Relaxed structures: Pn-3m Ag2O(100) on P-3m1 La2O3(0001)

3 cells of Ag2O(100) on 5 of La2O3(0001), with [011] along [1-100]; the film is strained by +1.6% and −2.2% in the plane and +0.5% along its normal. The learned potential PET-MAD placed the film on the substrate, for up to three pairs of terminations. DFT then relaxed up to 6 Å on each side of the interface, with the rest of the substrate held and the rest of the film rigid, and the same atoms of each slab alone.

The interface (60 Ag, 30 La and 75 O atoms), relaxed in r2SCAN+rVV10:
165
Lattice="0 6.7967 0 -9.8102 -3.3984 0 0 0 53.76" pbc="T T F"
O -5.888 -1.136 7.002
O -7.849 2.262 7.002
O -3.925 2.262 7.002
O -0.001 2.262 7.002
O -1.963 5.66 7.002
La -7.851 -2.271 7.63
La -5.889 1.127 7.63
La -1.965 1.127 7.63
La -3.927 4.525 7.63
La -0.003 4.525 7.63
O -9.808 -3.392 9.165
O -7.846 0.007 9.165
O -3.921 0.007 9.165
O -5.883 3.405 9.165
O -1.959 3.405 9.165
La -5.889 -1.135 10.659
La -7.851 2.263 10.659
La -3.927 2.263 10.659
La -0.003 2.263 10.659
La -1.965 5.662 10.659
O -7.846 -2.265 11.332
O -9.808 1.134 11.332
O -5.884 1.134 11.332
O -1.96 1.134 11.332
O -3.922 4.532 11.332
O -5.886 -1.133 13.098
O -7.848 2.266 13.098
O -3.924 2.266 13.098
O 0 2.266 13.098
O -1.962 5.664 13.098
La -7.848 -2.266 13.756
La -5.886 1.133 13.756
La -1.962 1.133 13.756
La -3.924 4.531 13.756
La 0 4.531 13.756
O -7.848 0 15.247
O -3.924 0 15.247
O 0 0 15.247
O -5.886 3.398 15.247
O -1.962 3.398 15.247
La -5.886 -1.133 16.737
La -7.848 2.266 16.737
La -3.924 2.266 16.737
La 0 2.266 16.737
La -1.962 5.664 16.737
O -7.848 -2.266 17.396
O -5.886 1.133 17.396
O -1.962 1.133 17.396
O -3.924 4.531 17.396
O 0 4.531 17.396
O -7.96 2.338 19.148
O -3.812 2.327 19.144
O -5.88 -1.162 19.248
O -9.795 -1.202 19.281
O -1.976 5.617 19.26
La -5.892 1.233 19.81
La -7.781 -2.279 19.901
La -9.785 1.086 19.872
La -2 1.084 19.862
La -3.968 4.507 19.898
O -5.89 3.176 21.213
O -7.617 0.442 21.374
O -4.187 0.459 21.378
O -1.682 3.055 21.628
O -0.226 6.376 21.66
O -3.892 4.663 22.431
O -7.809 -2.127 22.52
La -5.818 -0.91 22.733
La -7.867 2.316 22.798
La -3.902 2.3 22.848
La -0.154 1.869 23.018
La -1.805 5.238 23.136
O -2.163 0.742 23.717
O -9.576 0.689 23.905
O -5.885 1.542 23.985
Ag -7.922 -0.15 24.933
O -3.042 3.709 24.934
O -8.987 3.548 24.998
Ag -5.931 3.465 25.058
O -6.009 -1.144 25.207
Ag -1.393 0.332 25.73
Ag -5.727 0.846 26.325
Ag -9.257 1.883 26.32
Ag -3.312 5.207 26.348
Ag -3.142 2.288 26.443
Ag -8.955 -1.946 26.738
Ag -6.159 -1.74 27.408
O -9.55 0.064 27.428
O -3.049 0.293 27.413
O -6.256 2.679 27.471
Ag -7.975 0.017 28.736
Ag -1.385 0.083 28.659
Ag -7.859 3.016 28.739
Ag -1.364 3.402 28.673
Ag -4.707 3.043 28.772
Ag -4.507 0.038 28.86
O -6.285 -0.078 29.922
O -9.555 3.32 29.922
O -3.015 3.32 29.922
Ag -9.558 -1.776 31.065
Ag -6.28 -1.779 31.062
Ag -9.55 1.619 31.062
Ag -6.288 1.622 31.065
Ag -3.01 1.619 31.062
Ag -3.017 5.021 31.065
O -9.553 -0.077 32.21
O -3.013 -0.077 32.21
O -6.283 3.321 32.21
Ag -7.914 -0.082 33.437
Ag -4.649 -0.077 33.444
Ag -1.374 -0.082 33.437
Ag -7.919 3.322 33.444
Ag -4.644 3.316 33.437
Ag -1.379 3.322 33.444
O -6.285 -0.078 34.675
O -9.555 3.32 34.675
O -3.015 3.32 34.675
Ag -9.558 -1.776 35.819
Ag -6.28 -1.779 35.816
Ag -9.55 1.619 35.816
Ag -6.288 1.622 35.819
Ag -3.01 1.619 35.816
Ag -3.017 5.021 35.819
O -9.553 -0.077 36.964
O -3.013 -0.077 36.964
O -6.283 3.321 36.964
Ag -7.914 -0.082 38.191
Ag -4.649 -0.077 38.197
Ag -1.374 -0.082 38.191
Ag -7.919 3.322 38.197
Ag -4.644 3.316 38.191
Ag -1.379 3.322 38.197
O -6.285 -0.078 39.429
O -9.555 3.32 39.429
O -3.015 3.32 39.429
Ag -9.558 -1.776 40.573
Ag -6.28 -1.779 40.57
Ag -9.55 1.619 40.57
Ag -6.288 1.622 40.573
Ag -3.01 1.619 40.57
Ag -3.017 5.021 40.573
O -9.553 -0.077 41.717
O -3.013 -0.077 41.717
O -6.283 3.321 41.717
Ag -7.907 -0.088 42.958
Ag -4.66 -0.088 42.951
Ag -1.367 -0.088 42.958
Ag -7.93 3.31 42.951
Ag -4.637 3.31 42.958
Ag -1.39 3.31 42.951
O -6.282 -0.091 44.22
O -9.553 3.308 44.22
O -3.012 3.308 44.22
Ag -6.104 -1.894 45.263
Ag -9.374 -1.685 45.26
Ag -9.374 1.504 45.263
Ag -2.834 1.504 45.263
Ag -6.104 1.713 45.26
Ag -2.834 5.112 45.26
O -9.119 -0.092 46.512
O -2.579 -0.092 46.512
O -5.849 3.307 46.512
Ag -4.721 -0.091 46.789
Ag -7.991 3.308 46.789
Ag -1.451 3.308 46.789

The strained slab of Pn-3m Ag2O(100) alone (60 Ag and 30 O atoms), relaxed in r2SCAN+rVV10:
90
Lattice="0 6.7967 0 -9.8102 -3.3984 0 0 0 35.84" pbc="T T F"
O -9.216 3.251 6.803
Ag -7.792 -2.113 7.047
O -6.279 -0.734 7.233
Ag -4.698 4.707 7.239
Ag -1.215 0.784 7.272
O -2.958 3.58 7.344
Ag -9.294 1.909 8.37
Ag -6.26 0.93 8.5
Ag -3.087 2.033 8.608
Ag -2.399 5.172 8.636
Ag -9.278 -2.007 9.329
Ag -6.333 -1.789 9.449
O -9.478 0.219 9.601
O -2.927 0.235 9.649
O -6.202 2.723 9.618
Ag -7.918 0.03 10.941
Ag -4.541 -0.021 10.891
Ag -1.353 0.052 10.95
Ag -7.794 2.961 10.908
Ag -4.641 3.025 10.936
Ag -1.293 3.474 10.858
O -6.205 -0.172 12.106
O -9.475 3.227 12.106
O -2.935 3.227 12.106
Ag -9.478 -1.869 13.25
Ag -6.2 -1.872 13.247
Ag -9.47 1.526 13.247
Ag -6.208 1.529 13.25
Ag -2.93 1.526 13.247
Ag -2.938 4.927 13.25
O -9.473 -0.17 14.395
O -2.933 -0.17 14.395
O -6.204 3.228 14.395
Ag -7.835 -0.175 15.621
Ag -4.57 -0.17 15.628
Ag -1.294 -0.175 15.621
Ag -7.84 3.228 15.628
Ag -4.565 3.223 15.621
Ag -1.299 3.228 15.628
O -6.205 -0.172 16.86
O -9.475 3.227 16.86
O -2.935 3.227 16.86
Ag -9.478 -1.869 18.003
Ag -6.2 -1.872 18
Ag -9.47 1.526 18
Ag -6.208 1.529 18.003
Ag -2.93 1.526 18
Ag -2.938 4.927 18.003
O -9.473 -0.17 19.148
O -2.933 -0.17 19.148
O -6.204 3.228 19.148
Ag -7.835 -0.175 20.375
Ag -4.57 -0.17 20.381
Ag -1.294 -0.175 20.375
Ag -7.84 3.228 20.381
Ag -4.565 3.223 20.375
Ag -1.299 3.228 20.381
O -6.205 -0.172 21.613
O -9.475 3.227 21.613
O -2.935 3.227 21.613
Ag -9.478 -1.869 22.757
Ag -6.2 -1.872 22.754
Ag -9.47 1.526 22.754
Ag -6.208 1.529 22.757
Ag -2.93 1.526 22.754
Ag -2.938 4.927 22.757
O -9.473 -0.17 23.902
O -2.933 -0.17 23.902
O -6.204 3.228 23.902
Ag -7.827 -0.181 25.143
Ag -4.58 -0.181 25.135
Ag -1.287 -0.181 25.143
Ag -7.85 3.217 25.135
Ag -4.557 3.217 25.143
Ag -1.31 3.217 25.135
O -6.203 -0.184 26.404
O -9.473 3.215 26.404
O -2.933 3.215 26.404
Ag -6.024 -1.987 27.448
Ag -9.294 -1.778 27.444
Ag -9.294 1.411 27.448
Ag -2.754 1.411 27.448
Ag -6.024 1.62 27.444
Ag -2.754 5.018 27.444
O -9.04 -0.185 28.696
O -2.5 -0.185 28.696
O -5.77 3.213 28.696
Ag -4.641 -0.184 28.974
Ag -7.912 3.215 28.974
Ag -1.371 3.215 28.974
